Relaxed structures from a DFT study of the aqueous cleavage of the Ge-H bond of GeH3-H by HF; 3 further explicit waters

They can include metastable forms and fragments. Learned potentials proposed many of the starting structures.

The reactants' complex (1 F, 1 Ge, 11 H and 3 O atoms, singlet), relaxed in B3LYP-D4 in a continuum of water:
16
pbc="F F F"
Ge -0.501 -0.849 2.095
H -1.244 -1.476 3.289
F -0.132 -1.127 -2.38
O 1.774 -0.59 -0.995
O -1.471 1.18 -1.539
O 0.88 1.818 -0.228
H 0.641 -1.784 1.658
H -1.48 -0.649 0.926
H 0.083 0.512 2.514
H -1.135 0.331 -1.895
H 0.686 -0.939 -1.794
H 1.801 -1.178 -0.222
H -2.142 0.922 -0.889
H -0.012 1.687 -0.635
H 0.719 1.831 0.728
H 1.533 0.312 -0.634

The products' complex (1 F, 1 Ge, 11 H and 3 O atoms, singlet), relaxed in B3LYP-D4 in a continuum of water:
16
pbc="F F F"
Ge 0.874 -0.164 -1.625
H -0.476 -3.316 1.172
F 1.946 -1.667 -1.859
O -0.593 1.768 -1.333
O -1.284 1.625 1.286
O 0.385 -0.422 2.102
H 1.716 0.538 -0.559
H -0.404 -0.872 -1.177
H 0.933 0.381 -3.052
H -0.737 0.868 1.61
H -0.875 1.773 -0.379
H -0.108 2.598 -1.46
H -2.203 1.346 1.414
H 0.091 -1.27 1.731
H -0.476 -2.955 0.501
H 1.212 -0.232 1.628

An intermediate (1 F, 1 Ge, 11 H and 3 O atoms, singlet), relaxed in B3LYP-D4 in a continuum of water:
16
pbc="F F F"
Ge 0.151 -2.021 -0.005
H -1.299 -1.286 0.17
F 2.12 -3.039 -0.246
O -1.168 1.216 0.128
O 0.542 1.63 1.973
O 0.086 1.581 -2.063
H 0.502 -1.456 -1.393
H -0.358 -3.468 0.095
H 0.848 -1.398 1.218
H -0.684 1.394 -0.77
H -0.496 1.415 0.89
H -1.32 0.227 0.157
H 0.144 1.886 2.822
H 0.966 0.771 2.141
H 0.454 0.715 -2.309
H -0.487 1.833 -2.807
